Relaxed structures: amorphous SiO2/HfO2 with an oxide layer of 75% W and 25% Ta

Each slab has the added oxide between SiO2 below and HfO2 above. Learned potentials melted, quenched and relaxed it. DFT then relaxed only its middle, for up to 12 steps.

A slab (Hf24O119Si24Ta2W6), relaxed in r2SCAN:
175
Lattice="10.5 0 0 0 10.5 0 0 0 31" pbc="T T F"
O 3.506 0.895 5.421
O 6.03 0.002 5.549
O 8.492 1.073 5.649
O 0.724 1.404 5.572
O 3.828 8.836 5.861
Si 4.524 10.298 6.085
Si 2.151 1.126 6.304
Si 9.848 1.529 6.429
O 1.508 7.546 6.422
Si 7.138 0.727 6.494
O 4.62 3.964 6.534
O 7.426 4.479 6.478
O 1.972 4.996 6.631
O 9.909 5.659 6.712
O 9.697 3.078 6.835
Si 2.565 8.672 6.905
O 1.912 10.171 7.026
O 6.497 2.115 7.065
Si 6.124 3.7 7.137
Si 0.924 6.165 7.096
O 2.488 2.455 7.2
Si 3.104 3.962 7.201
Si 8.919 4.444 7.184
O 4.598 0.019 7.723
O 9.974 0.565 7.742
O 7.571 10.186 7.678
O 3.237 8.404 8.379
Si 8.942 10.105 8.56
O 6.092 4.233 8.68
O 3.309 4.565 8.666
O 0.801 6.593 8.665
O 8.658 4.427 8.802
O 9.435 8.549 8.795
Si 4.135 9.627 9.008
Si 4.737 4.944 9.409
O 4.699 6.549 9.536
Si 10.342 7.457 9.607
O 5.528 8.943 9.588
O 7.157 6.524 9.91
O 8.802 0.258 10.023
Si 8.323 5.366 10.116
Si 5.857 7.455 10.212
O 3.209 10.254 10.16
O 9.539 6.366 10.466
O 0.723 8.294 10.647
O 3.896 2.346 10.689
O 5.006 4.596 10.982
O 8.114 4.372 11.371
Si 8.747 0.288 11.634
Si 4.984 3.128 11.599
O 1.51 3.668 11.558
Si 2.559 2.585 11.689
O 5.877 7.83 11.821
Si 3.101 10.274 11.781
O 6.393 2.548 12.004
O 7.328 10.075 12
O 8.82 1.827 12.12
Si 0.622 8.781 12.163
O 2.31 1.099 12.259
O 9.987 9.931 12.277
O 4.635 10.176 12.262
Si 7.894 3.135 12.409
O 2.169 9.149 12.488
Si 5.989 9.318 12.471
O 3.973 3.08 12.95
O 0.249 7.539 13.183
O 7.895 3.617 13.939
O 6.072 9.329 14.115
Si 4.384 2.796 14.542
O 8.224 0.504 14.643
O 5.442 1.556 14.57
O 1.505 5.27 14.575
W 0.683 6.781 14.813
O 4.947 4.221 15.015
W 6.651 0.228 15.209
O 3.044 2.328 15.293
O 10.207 3.597 15.292
O 7.023 5.791 15.506
O 2.031 7.694 15.537
O 0.547 1.21 15.703
Hf 8.518 4.406 15.708
O 9.754 6.156 15.713
O 4.461 6.814 15.651
Si 5.495 5.551 15.802
O 10.272 8.912 15.76
Hf 1.398 3.219 16.024
O 3.609 9.794 16.463
O 6.786 9.57 16.648
O 6.806 1.544 16.737
W 10.447 10.372 16.706
W 3.57 8.03 16.841
O 2.548 4.802 17.091
O 5.396 5.128 17.393
O 8.621 3.593 17.633
O 8.922 0.158 17.653
Hf 3.134 0.969 17.75
O 4.268 2.734 17.717
O 1.343 10.179 17.822
O 1.578 2.419 17.859
O 4.936 8.001 17.974
W 6.862 0.354 18.146
O 2.316 7.639 18.055
W 3.881 4.44 18.196
O 5.102 0.349 18.402
O 7.397 1.566 19.449
O 4.075 5.954 19.414
Ta 8.636 3.224 19.483
O 10.417 4.149 19.641
O 7.033 9.482 19.604
O 2.849 1.105 19.652
O 7.051 4.182 19.69
O 10.257 6.896 19.735
O 3.109 3.783 19.787
O 10.055 1.663 19.898
O 6.937 6.889 19.864
O 10.246 9.423 19.938
Hf 1.454 8.117 20.012
O 3.373 8.948 20.023
Hf 1.374 2.603 20.079
Hf 5.157 7.84 20.078
Hf 8.622 7.941 20.265
O 1.805 6.479 21.142
Hf 3.419 0.038 21.322
Hf 3.492 5.157 21.327
Hf 6.83 5.317 21.318
Hf 10.404 5.4 21.268
Ta 10.181 0.244 21.377
Hf 6.787 0.27 21.395
O 5.069 1.179 21.374
O 1.39 1.206 21.6
O 8.71 3.975 21.564
O 5.043 6.549 21.601
O 1.547 3.949 21.735
O 8.653 6.498 21.66
O 5.276 9.197 21.703
O 8.581 1.156 21.811
O 5.152 4.051 21.795
O 1.513 9.208 21.763
O 8.593 9.208 21.809
O 3.351 5.098 23.415
O 6.855 5.097 23.411
O 10.365 5.097 23.415
O 3.359 10.346 23.423
O 6.863 10.347 23.425
O 10.364 10.348 23.419
O 3.362 2.57 23.616
O 6.867 2.572 23.613
O 10.365 2.571 23.618
O 3.358 7.821 23.616
O 6.86 7.821 23.608
O 10.359 7.822 23.61
Hf 1.613 3.688 23.904
Hf 5.112 3.687 23.897
Hf 8.616 3.686 23.9
Hf 1.608 8.939 23.904
Hf 5.11 8.938 23.907
Hf 8.611 8.939 23.903
Hf 3.364 1.101 25.006
Hf 6.865 1.104 25.006
Hf 10.365 1.099 25.007
Hf 3.356 6.349 25.001
Hf 6.857 6.351 24.996
Hf 10.359 6.353 25
O 1.615 2.25 25.434
O 5.116 2.251 25.426
O 8.614 2.251 25.433
O 1.609 5.059 25.377
O 5.106 5.058 25.366
O 8.609 5.06 25.367
O 1.605 7.501 25.43
O 5.11 7.498 25.428
O 8.606 7.501 25.427
O 1.611 10.308 25.378
O 5.113 10.309 25.38
O 8.618 10.308 25.377

A slab (Hf24O119Si24Ta2W6), relaxed in r2SCAN:
175
Lattice="10.5 0 0 0 10.5 0 0 0 31" pbc="T T F"
O 4.682 3.587 5.484
O 3.889 1.062 5.568
O 7.399 4.626 5.596
O 5.248 6.187 5.561
O 4.439 8.883 5.658
O 2.062 2.992 5.92
O 0.279 1.008 6
Si 5.783 4.693 5.979
Si 3.622 2.554 6.207
O 9.86 3.636 6.172
O 9.553 6.292 6.33
O 8.658 9.953 6.256
Si 5.192 7.603 6.356
Si 4.602 10.347 6.365
O 6.201 0.14 6.532
Si 0.587 2.57 6.492
Si 8.778 4.847 6.496
O 6.732 8.081 6.633
O 0.325 8.695 6.767
Si 10.162 10.208 6.798
Si 7.301 9.563 7.035
Si 10.303 7.266 7.421
O 5.727 4.439 7.571
O 4.367 7.405 7.726
O 3.867 2.398 7.826
O 4.069 10.345 7.91
O 8.222 4.952 8.043
O 1.017 6.368 8.037
O 0.714 2.523 8.108
O 10.142 0.188 8.352
O 7.586 9.566 8.638
Si 6.739 4.906 8.729
O 9.318 7.638 8.665
Si 4.22 1.172 8.852
Si 10.347 1.604 9.119
Si 4.479 6.776 9.199
O 5.979 6.189 9.342
O 8.942 2.349 9.419
O 3.24 5.717 9.35
Si 1.638 5.962 9.481
O 5.69 1.343 9.551
Si 8.505 8.65 9.625
O 6.861 3.904 9.958
O 3.205 0.979 10.098
O 0.96 4.655 10.205
O 4.289 7.876 10.356
O 0.599 1.409 10.507
O 1.328 7.221 10.469
Si 8.141 3.16 10.571
O 9.491 9.479 10.634
O 7.538 7.866 10.678
Si 6.151 1.174 11.121
O 9.078 4.274 11.293
O 6.509 10.136 11.38
O 7.444 2.058 11.537
Si 0.163 4.467 11.628
Si 3.476 0.746 11.691
Si 4.116 8.176 11.938
O 4.854 1.533 12.038
Si 6.967 8.705 11.956
Si 0.711 1.554 12.103
Si 1.313 7.186 12.092
O 3.629 9.695 12.066
Si 9.715 9.457 12.254
O 0.486 3.117 12.476
O 0.584 5.773 12.516
O 2.23 1.269 12.553
O 2.889 7.266 12.556
O 5.628 7.999 12.582
O 0.417 8.421 12.635
O 10.184 0.451 12.735
O 8.283 8.982 12.909
O 6.1 2.182 15.127
O 3.902 8.461 15.065
O 9.839 6.52 15.68
O 7.434 7.729 15.855
O 1.839 7.295 16.302
O 4.821 6.356 16.719
W 3.531 8.048 16.669
W 6.245 2.519 16.781
O 7.959 3.111 16.902
W 0.377 6.338 16.995
O 5.062 3.84 17.126
W 6.607 7.015 17.141
O 1.201 2.119 17.186
O 1.869 4.913 17.333
O 5.352 8.6 17.399
O 5.542 0.917 17.528
O 3.186 9.627 17.512
O 10.069 4.628 17.578
O 7.513 5.417 17.561
Hf 3.811 5.045 18.221
W 0.983 3.394 18.258
O 10.253 7.299 18.357
O 3.191 6.959 18.512
Ta 4.856 10.051 18.639
O 7.153 7.696 18.704
O 9.727 2.693 18.811
O 2.931 3.282 18.834
W 8.278 4.135 18.776
O 6.833 2.849 18.955
O 3.574 0.194 19.879
O 6.005 0.222 20.046
O 9.46 5.165 19.954
O 7.151 5.21 20.064
O 4.866 8.407 20.117
O 4.515 5.506 20.153
O 1.102 3.202 20.267
O 1.452 8.411 20.326
O 1.479 5.876 20.41
O 1.174 0.757 20.509
Hf 10.323 7.185 20.521
O 8.385 0.639 20.628
Hf 2.881 1.996 20.594
Hf 3.082 7.213 20.61
Hf 6.545 7.216 20.631
O 4.872 2.605 20.708
O 8.331 3.106 20.651
Ta 6.714 1.968 20.839
O 8.408 7.863 20.792
Hf 10.025 1.911 20.919
Hf 4.834 9.921 21.826
Hf 4.789 4.428 21.943
Hf 8.329 4.734 21.888
Hf 1.44 9.808 21.897
Hf 1.26 4.611 21.96
Hf 8.419 9.626 21.995
O 2.955 3.465 22.055
O 3.22 8.704 22.091
O 6.501 8.745 22.08
O 10.239 8.69 22.066
O 6.612 3.437 22.226
O 3.152 0.777 22.347
O 10.098 3.439 22.287
O 6.538 5.999 22.338
O 10.072 6.019 22.325
O 6.467 0.81 22.415
O 3.181 5.988 22.359
O 10.092 0.637 22.479
O 1.337 4.844 24.037
O 4.836 4.844 24.037
O 8.332 4.846 24.04
O 1.347 10.095 24.034
O 4.848 10.094 24.038
O 8.342 10.096 24.034
O 1.34 2.124 24.227
O 4.841 2.122 24.234
O 8.34 2.126 24.231
O 1.341 7.373 24.231
O 4.843 7.373 24.233
O 8.342 7.374 24.232
Hf 3.09 1.01 24.517
Hf 6.591 1.01 24.52
Hf 10.09 1.011 24.513
Hf 3.091 6.26 24.518
Hf 6.59 6.259 24.521
Hf 10.09 6.26 24.52
Hf 1.337 3.595 25.62
Hf 4.837 3.597 25.623
Hf 8.337 3.596 25.624
Hf 1.344 8.848 25.619
Hf 4.845 8.847 25.624
Hf 8.344 8.847 25.621
O 6.589 2.449 26.048
O 10.089 2.449 26.044
O 3.085 2.452 26.043
O 3.086 4.895 25.995
O 6.581 4.892 25.998
O 10.083 4.891 25.994
O 3.093 7.703 26.043
O 6.595 7.699 26.049
O 10.094 7.701 26.047
O 3.095 10.146 25.995
O 6.596 10.143 25.996
O 10.093 10.143 25.986

A slab (Hf24O119Si24Ta2W6), relaxed in r2SCAN:
175
Lattice="10.5 0 0 0 10.5 0 0 0 31" pbc="T T F"
O 6.951 3.549 5.483
O 6.337 0.711 5.553
O 8.089 6.135 5.809
O 4.456 2.57 5.854
O 9.718 8.455 5.866
Si 6.037 2.273 5.995
O 7.079 8.586 6.035
O 1.895 8.942 6.017
O 0.237 0.528 6.16
Si 8.378 7.651 6.401
O 2.039 2.406 6.49
Si 7.242 4.876 6.455
O 3.613 6.975 6.545
Si 0.393 9.435 6.459
O 4.548 9.423 6.525
Si 6.135 9.835 6.474
O 5.799 5.492 6.849
Si 3.227 8.515 6.872
O 9.952 2.892 6.981
Si 0.662 1.818 7.066
Si 3.451 2.865 7.109
O 3.433 4.455 7.391
Si 4.321 5.8 7.415
O 6.229 2.314 7.592
O 8.01 4.345 7.8
O 8.595 7.397 7.988
O 6.647 10.227 7.972
O 0.296 9.447 8.072
Si 8.977 3.139 8.264
O 2.76 8.645 8.446
O 3.767 2.085 8.527
Si 6.831 1.205 8.593
O 0.946 1.65 8.677
O 8.358 1.677 8.695
O 4.397 6.359 8.912
Si 1.286 8.733 9.134
O 0.512 7.299 9.31
Si 9.359 7.27 9.422
O 9.885 3.523 9.553
O 5.86 1.253 9.912
Si 0.752 2.734 9.889
Si 4.314 1.77 10.024
O 1.916 3.839 10.149
O 8.891 5.875 10.09
Si 4.93 6.317 10.442
O 8.846 8.44 10.466
O 1.324 9.577 10.486
O 6.381 5.606 10.737
O 3.27 0.77 10.78
O 4.322 3.119 10.918
O 5.132 7.855 10.907
O 0.755 1.709 11.123
O 3.713 5.587 11.24
Si 1.75 0.431 11.265
Si 3.081 4.101 11.271
Si 7.901 5.58 11.336
Si 8.535 8.381 12.072
O 8.222 4.362 12.327
O 8.365 6.78 12.431
Si 5.539 8.276 12.422
O 7.039 8.988 12.406
O 2.421 3.781 12.726
O 1.494 0.112 12.812
O 9.82 8.939 12.889
O 4.283 9.105 13.021
O 5.568 6.927 13.305
O 1.517 6.295 13.54
Si 0.577 9.628 13.707
W 1.914 4.814 14.239
Hf 8.817 4.976 14.156
O 3.895 5.139 14.33
O 1.773 8.673 14.274
O 0.185 4.163 14.359
Si 3.359 9.047 14.371
O 7.21 6.264 14.908
O 10.333 10.418 14.895
O 3.536 0.013 14.97
Ta 5.177 6.244 15.065
O 7.841 3.766 15.243
O 4.011 7.869 15.376
O 9.469 6.571 15.494
O 8.191 1.3 15.725
O 8.11 9.064 15.886
O 2.17 5.012 16.113
O 2.479 2.228 16.17
O 5.769 2.289 16.204
O 5.663 4.822 16.277
W 8.03 7.299 16.294
W 9.206 0.151 16.424
Hf 4.27 1.103 16.395
Si 6.717 3.581 16.415
O 6.021 7.372 16.747
O 10.406 8.949 16.983
O 5.21 9.931 16.986
O 0.225 1.149 17.229
O 2.589 8.712 17.427
O 0.91 6.493 17.595
Ta 4.499 8.347 17.571
W 1.626 2.154 17.758
O 7.515 3.597 17.825
O 0.796 3.713 17.905
O 3.757 6.364 17.935
W 2.443 5.128 18.013
O 8.304 6.882 17.984
O 8.552 0.052 18.141
W 0.918 8.156 18.135
O 3.274 0.928 18.179
O 3.257 3.57 18.28
O 4.486 8.939 19.381
O 10.086 7.985 19.487
O 1.541 1.561 19.67
O 1.819 5.444 19.705
O 1.722 8.96 19.749
O 6.684 1.818 19.791
Hf 7.861 3.645 19.754
O 6.755 5.433 19.867
O 7.255 8.803 19.978
Hf 2.968 10.495 19.976
Hf 8.069 0.28 20.112
O 9.348 5.035 20.176
Hf 8.254 6.914 20.176
O 9.22 2.164 20.3
O 4.455 0.235 21.235
O 4.451 3.629 21.181
O 9.725 10.351 21.187
Hf 0.376 1.701 21.328
Hf 0.527 5.439 21.302
O 4.505 7.092 21.283
Hf 5.64 8.735 21.268
Hf 5.539 2.007 21.421
Hf 5.441 5.38 21.398
Hf 0.407 8.658 21.372
O 9.612 7.089 21.686
O 1.734 0.07 21.769
O 6.929 0.125 21.834
O 1.152 3.549 21.769
O 6.999 3.565 21.786
O 6.955 7.077 21.839
O 1.651 7.08 21.854
O 0.497 1.828 23.458
O 5.746 1.828 23.465
O 0.497 5.329 23.459
O 5.746 5.328 23.465
O 0.498 8.827 23.46
O 5.747 8.827 23.464
O 3.024 1.823 23.66
O 8.272 1.823 23.66
O 3.024 5.323 23.658
O 8.273 5.324 23.659
O 3.026 8.823 23.656
O 8.275 8.822 23.66
Hf 1.912 0.073 23.944
Hf 7.161 0.072 23.949
Hf 1.912 3.573 23.943
Hf 7.16 3.573 23.948
Hf 1.912 7.073 23.942
Hf 7.161 7.073 23.948
Hf 4.497 1.822 25.049
Hf 9.749 1.823 25.044
Hf 4.496 5.322 25.049
Hf 9.748 5.323 25.045
Hf 4.497 8.821 25.047
Hf 9.749 8.821 25.046
O 0.544 0.077 25.416
O 5.793 0.075 25.421
O 0.544 3.574 25.415
O 5.793 3.575 25.423
O 0.545 7.076 25.417
O 5.792 7.076 25.422
O 3.352 0.073 25.471
O 8.604 0.072 25.472
O 3.352 3.574 25.471
O 8.604 3.573 25.471
O 3.351 7.073 25.47
O 8.603 7.072 25.473

A slab (Hf24O119Si24Ta2W6), relaxed in r2SCAN:
175
Lattice="10.5 0 0 0 10.5 0 0 0 31" pbc="T T F"
O 7.549 8.555 5.432
O 9.002 6.321 5.614
O 10.416 8.448 5.569
O 5.518 10.246 5.777
O 6.22 2.295 5.964
Si 8.935 7.883 5.973
O 3.552 1.296 6.074
O 8.865 1.651 6.157
O 2.024 6.709 6.226
O 2.268 9.375 6.186
O 0.997 1.225 6.302
O 8.237 4.099 6.423
O 0.493 4.634 6.372
Si 5.123 1.172 6.454
Si 1.264 8.144 6.473
Si 6.49 9.203 6.511
Si 9.44 5.14 6.642
Si 2.34 0.419 6.708
Si 7.66 2.62 6.676
Si 10.136 1.412 7.127
Si 1.809 5.321 7.093
O 3.163 4.462 7.395
O 5.609 8.139 7.367
O 8.773 8.165 7.582
O 7.305 10.165 7.559
O 9.89 0.076 8.005
O 0.75 8.021 8.022
O 5.156 1.197 8.092
O 9.471 5.821 8.12
O 10.246 2.674 8.156
O 2.434 0.303 8.318
O 7.465 2.416 8.28
Si 8.641 9.618 8.284
O 1.423 5.681 8.646
O 5.323 3.706 8.792
Si 4.047 4.688 8.787
O 4.529 6.225 8.798
Si 0.167 6.698 8.818
Si 5.025 7.752 8.843
Si 6.013 2.256 8.989
O 3.753 8.69 9.259
Si 2.836 9.984 9.647
Si 10.308 2.836 9.75
O 6.263 7.838 9.902
O 8.434 9.426 9.854
O 1.343 2.562 10.217
O 3.305 4.323 10.179
O 10.326 7.134 10.303
O 9.916 4.288 10.4
O 6.181 1.769 10.507
O 9.319 1.781 10.471
O 1.463 9.671 10.498
O 3.717 0.428 10.618
Si 7.335 8.668 10.779
Si 2.34 3.473 11.133
O 6.517 9.785 11.571
Si 6.382 0.865 11.848
Si 9.818 7.349 11.813
O 8.254 7.794 11.796
O 1.446 4.477 12.045
Si 10.325 4.465 11.987
Si 9.284 1.669 12.097
O 3.086 2.471 12.144
Si 1.003 9.889 12.055
Si 3.54 0.923 12.162
O 10.351 0.483 12.41
O 7.76 1.365 12.546
O 0.326 8.444 12.521
O 9.848 5.902 12.574
O 9.731 3.127 12.718
O 5.047 0.944 12.778
O 2.391 10.411 12.789
O 4.486 7.144 13.31
O 8.483 0.483 15.049
O 2.357 6.773 15.048
W 4.134 7.13 14.961
O 3.37 1.326 15.197
O 4.303 8.948 15.413
O 1.632 9.328 15.467
O 0.634 2.074 15.556
O 5.143 5.707 15.561
O 6.811 9.019 15.851
Ta 0.905 7.705 16.063
O 9.62 8.53 16.088
O 0.086 5.819 16.225
Ta 3.039 10.479 16.199
W 8.576 10.035 16.436
O 7.928 5.334 16.809
W 0.524 2.157 17.244
O 4.611 7.418 17.256
W 5.7 8.928 17.27
O 9.711 0.547 17.416
Hf 6.013 5.721 17.41
O 9.635 3.391 17.499
O 4.568 10.363 17.47
O 1.839 0.6 17.642
W 9.541 5.353 17.606
O 1.801 3.357 17.71
O 1.634 7.589 17.682
O 7.196 10.342 17.79
O 6.975 7.46 17.854
O 6.37 3.852 18.309
O 9.459 6.88 18.485
O 0.166 4.913 19.311
O 5.466 5.975 19.4
O 5.761 9.015 19.411
O 0.512 1.903 19.497
O 8.276 2.022 19.51
O 3.097 9.047 19.522
O 3.049 1.977 19.641
O 2.776 5.552 19.604
O 7.986 5.206 19.666
O 0.58 9.083 19.663
Hf 1.916 0.236 19.825
O 5.888 1.887 19.804
Hf 1.908 3.704 19.785
Hf 1.909 7.431 19.763
O 8.256 8.951 19.761
Hf 7.188 0.175 19.891
W 7.129 3.438 19.89
Hf 7.186 7.233 19.923
Hf 4.36 5.612 21.036
Hf 9.811 1.933 21.103
Hf 4.392 1.96 21.129
Hf 9.702 5.375 21.072
Hf 9.746 8.921 21.104
Hf 4.499 9.011 21.073
O 8.669 0.268 21.317
O 8.584 3.611 21.342
O 3.449 3.784 21.291
O 3.331 7.325 21.332
O 3.37 0.21 21.373
O 6 3.85 21.356
O 0.651 7.088 21.388
O 8.652 7.095 21.358
O 5.94 0.074 21.541
O 0.685 3.704 21.519
O 5.908 7.286 21.54
O 0.703 0.298 21.55
O 4.8 1.966 23.198
O 10.052 1.97 23.188
O 4.801 5.463 23.198
O 10.053 5.462 23.188
O 4.805 8.963 23.196
O 10.056 8.962 23.188
O 2.08 1.958 23.39
O 7.327 1.962 23.393
O 2.08 5.458 23.392
O 7.329 5.461 23.394
O 2.082 8.959 23.387
O 7.33 8.961 23.389
Hf 0.97 0.207 23.672
Hf 6.217 0.21 23.682
Hf 0.966 3.708 23.675
Hf 6.215 3.712 23.683
Hf 0.97 7.207 23.673
Hf 6.218 7.212 23.681
Hf 3.55 1.957 24.782
Hf 8.805 1.961 24.776
Hf 3.552 5.457 24.782
Hf 8.806 5.459 24.777
Hf 3.552 8.957 24.779
Hf 8.806 8.96 24.774
O 10.1 0.213 25.142
O 10.098 3.713 25.149
O 10.1 7.21 25.144
O 2.405 0.206 25.203
O 4.848 0.211 25.153
O 7.66 0.21 25.203
O 2.404 3.706 25.205
O 4.845 3.712 25.156
O 7.658 3.711 25.206
O 2.405 7.209 25.204
O 4.848 7.21 25.153
O 7.659 7.212 25.204

A slab (Hf24O119Si24Ta2W6), relaxed in r2SCAN:
175
Lattice="10.5 0 0 0 10.5 0 0 0 31" pbc="T T F"
O 5.884 4.93 5.493
O 6.747 2.186 5.579
O 7.482 9.965 5.646
O 4.007 6.961 5.778
O 6.456 7.503 5.791
O 4.28 2.982 5.942
O 2.08 8.963 5.986
O 2.395 1.121 6.061
Si 5.82 3.424 6.149
O 1.711 3.65 6.146
O 1.597 6.34 6.115
Si 5.43 6.338 6.221
Si 7.099 0.85 6.446
Si 2.645 7.499 6.467
O 8.898 7.745 6.504
Si 7.484 8.54 6.457
Si 2.865 2.581 6.582
O 9.919 5.189 6.565
Si 1.023 4.974 6.757
Si 1.762 10.338 6.816
O 0.201 0.15 7.146
O 5.765 0.5 7.346
Si 9.241 6.435 7.394
O 8.332 1.097 7.466
O 6.34 3.605 7.69
O 5.428 6.012 7.836
O 7.07 8.876 8.005
O 7.943 5.783 8.086
O 2.886 7.628 8.072
O 3.097 2.569 8.182
Si 9.657 0.679 8.276
O 2.472 10.2 8.26
O 1.308 4.886 8.359
Si 6.574 5.019 8.473
O 10.321 6.966 8.516
Si 6.027 9.979 8.596
Si 3.154 8.936 8.994
O 10.076 2.051 9.07
O 4.735 9.194 9.124
Si 0.54 5.825 9.411
O 9.371 9.981 9.351
Si 3.261 2.574 9.784
O 6.653 0.256 9.88
O 6.486 4.889 10.045
O 4.408 1.483 10.101
O 9.865 5.061 10.198
O 1.848 2.192 10.421
O 1.621 6.409 10.42
O 2.595 8.8 10.504
Si 0.285 1.973 10.573
O 3.679 3.889 10.658
Si 5.804 1.211 10.871
Si 9.762 9.76 10.906
O 6.634 2.558 11.202
Si 1.574 7.798 11.241
O 0.067 8.395 11.159
O 0.164 0.525 11.284
Si 6.668 4.164 11.472
O 10.116 2.967 11.639
Si 9.66 4.509 11.704
O 8.514 9.738 11.987
O 8.097 4.58 12.103
O 5.471 0.467 12.276
Si 3.919 4.013 12.285
O 5.431 4.612 12.418
O 0.101 5.351 12.7
O 1.924 7.366 12.742
O 3.972 2.536 12.984
O 2.74 4.86 12.981
Si 1.531 5.888 13.344
O 7.104 7.687 13.258
Si 4.679 1.175 13.517
W 8.144 9.095 13.695
O 3.534 0.177 14.111
O 9.518 8.191 14.272
O 5.736 1.363 14.719
O 4.893 6.375 14.694
O 8.251 0.135 14.851
O 1.126 6.089 14.868
O 7.804 5.966 15.007
O 6.556 9.038 14.994
W 6.386 7.051 15.165
Hf 9.801 6.274 15.656
O 1.401 0.795 15.948
Ta 2.995 10.28 15.893
Ta 6.724 0.308 16.052
O 9.591 4.345 16.092
O 2.378 8.582 16.099
O 4.851 10.212 16.595
O 8.772 7.82 16.822
O 6.316 4.647 16.898
O 6.223 7.336 16.944
O 6.731 1.979 17.111
O 0.237 6.384 17.4
O 9.908 1.697 17.539
O 1.655 3.042 17.532
O 2.811 5.783 17.719
O 7.057 9.799 17.657
W 0.968 0.753 17.843
Hf 10.036 3.687 17.788
Hf 1.647 7.682 17.822
O 2.896 0.4 17.857
O 0.501 9.556 17.86
W 6.296 3.466 18.086
O 4.325 3.39 18.158
W 7.812 7.854 18.332
W 2.703 4.228 18.508
O 8.138 3.633 18.746
Hf 4.932 9.78 18.68
O 3.367 8.334 18.819
O 7.893 6.182 18.956
O 0.814 4.519 19.239
O 5.543 1.025 19.431
O 6.153 8.258 19.364
O 1.004 1.209 19.637
O 8.883 8.473 19.632
O 6.012 4.433 19.803
O 1.061 7.814 19.773
O 3.051 4.615 20.278
Hf 8.063 4.759 20.657
Hf 2.852 8.089 20.835
O 4.407 9.454 20.86
O 9.589 3.316 21.007
O 9.596 6.002 21.159
Hf 0.767 4.76 21.267
O 4.352 6.768 21.344
Hf 10.319 8.39 21.275
Hf 5.77 1.401 21.355
Hf 0.034 1.533 21.36
Hf 4.865 4.681 21.436
Hf 5.944 8.149 21.353
O 9.677 10.235 21.419
O 4.39 2.773 21.588
O 7.022 2.973 21.742
O 6.866 6.191 21.735
O 1.652 9.457 21.747
O 1.7 6.486 21.849
O 6.774 9.953 21.844
O 1.486 2.906 21.867
O 0.401 1.156 23.439
O 5.652 1.154 23.441
O 0.397 4.644 23.449
O 5.648 4.643 23.443
O 0.399 8.142 23.439
O 5.65 8.144 23.436
O 2.925 1.147 23.63
O 8.175 1.15 23.637
O 2.922 4.643 23.643
O 8.173 4.647 23.646
O 2.921 8.14 23.627
O 8.172 8.148 23.634
Hf 1.805 2.894 23.929
Hf 7.057 2.897 23.931
Hf 1.805 6.391 23.928
Hf 7.057 6.396 23.925
Hf 1.81 9.894 23.916
Hf 7.06 9.898 23.924
Hf 4.391 1.143 25.02
Hf 9.645 1.147 25.024
Hf 4.393 4.641 25.026
Hf 9.641 4.646 25.032
Hf 4.39 8.141 25.015
Hf 9.641 8.147 25.021
O 0.433 2.893 25.403
O 5.681 2.895 25.4
O 0.432 6.398 25.4
O 5.681 6.395 25.392
O 0.433 9.898 25.383
O 3.243 9.891 25.441
O 5.681 9.895 25.388
O 3.242 2.889 25.455
O 8.493 2.896 25.459
O 3.243 6.396 25.452
O 8.492 6.402 25.454
O 8.494 9.897 25.452
